Relaxed point defects in HfTa2C2 (Immm)

Each is one defect in a periodic cell, named by the atoms that it adds and removes. Nearby atoms may have rearranged, and its site needn't be the most stable one. Unless it was free, the lattice is the bulk crystal's, which may come from another functional.

One interstitial Si atom (C30Hf15SiTa30), relaxed in r2SCAN with the lattice free:
76
Lattice="0 0 9.8973 -8.0343 -6.5333 -4.9487 8.0343 -6.5333 4.9487" pbc="T T T"
C -6.435 -6.539 -3.318
Ta -4.83 -6.539 -1.862
C -4.831 -8.748 -1.69
C -4.831 -4.331 -1.69
Hf -3.23 -8.76 -0.008
Hf -0.015 -8.727 -0.008
Si -6.435 -6.539 -0.008
Hf -0.015 -4.352 -0.008
Hf -3.23 -4.319 -0.008
C -1.625 -8.72 1.634
C 1.599 -8.707 1.626
C -1.625 -4.359 1.634
C 1.599 -4.372 1.626
C -4.831 -8.748 1.674
C -4.831 -4.331 1.674
Ta -1.617 -10.893 1.807
Ta 1.599 -10.87 1.788
Ta -4.83 -6.539 1.847
Ta -1.632 -6.539 1.81
Ta 1.599 -6.539 1.791
Ta -1.617 -2.186 1.807
Ta 1.599 -2.209 1.788
Ta -3.218 -8.72 3.126
Ta -0.015 -8.689 3.088
Ta 3.214 -8.689 3.088
Ta -3.218 -4.359 3.126
Ta -0.015 -4.39 3.088
Ta 3.214 -4.39 3.088
Ta -0.005 -0.006 3.086
C -0.005 -10.864 3.259
C -6.435 -6.539 3.303
C -3.191 -6.539 3.312
C -0.008 -6.539 3.277
C 3.207 -6.539 3.277
C -0.005 -2.215 3.259
Hf -1.606 -10.852 4.941
Hf 1.599 -10.635 4.941
Hf -4.818 -6.539 4.941
Hf -1.589 -6.539 4.941
Hf 1.599 -6.539 4.941
Hf 4.788 -6.539 4.941
Hf 8.017 -6.539 4.941
Hf 1.599 -2.444 4.941
Hf -1.606 -2.227 4.941
C -0.005 -10.864 6.623
C -3.191 -6.539 6.57
C -0.008 -6.539 6.605
C 3.207 -6.539 6.605
C 6.39 -6.539 6.57
C -0.005 -2.215 6.623
Ta -3.218 -8.72 6.756
Ta -0.015 -8.689 6.795
Ta 3.214 -8.689 6.795
Ta -3.218 -4.359 6.756
Ta -0.015 -4.39 6.795
Ta 3.214 -4.39 6.795
Ta -0.005 -0.006 6.796
Ta -1.617 -10.893 8.075
Ta 1.599 -10.87 8.094
Ta -1.632 -6.539 8.072
Ta 1.599 -6.539 8.091
Ta 4.831 -6.539 8.072
Ta -1.617 -2.186 8.075
Ta 1.599 -2.209 8.094
C -1.625 -8.72 8.248
C 4.824 -8.72 8.248
C -1.625 -4.359 8.248
C 4.824 -4.359 8.248
C 1.599 -8.707 8.256
C 1.599 -4.372 8.256
Hf 3.214 -8.727 9.89
Hf 3.214 -4.352 9.89
C 4.824 -8.72 11.531
C 4.824 -4.359 11.531
Ta 4.831 -6.539 11.708
C 6.39 -6.539 13.209
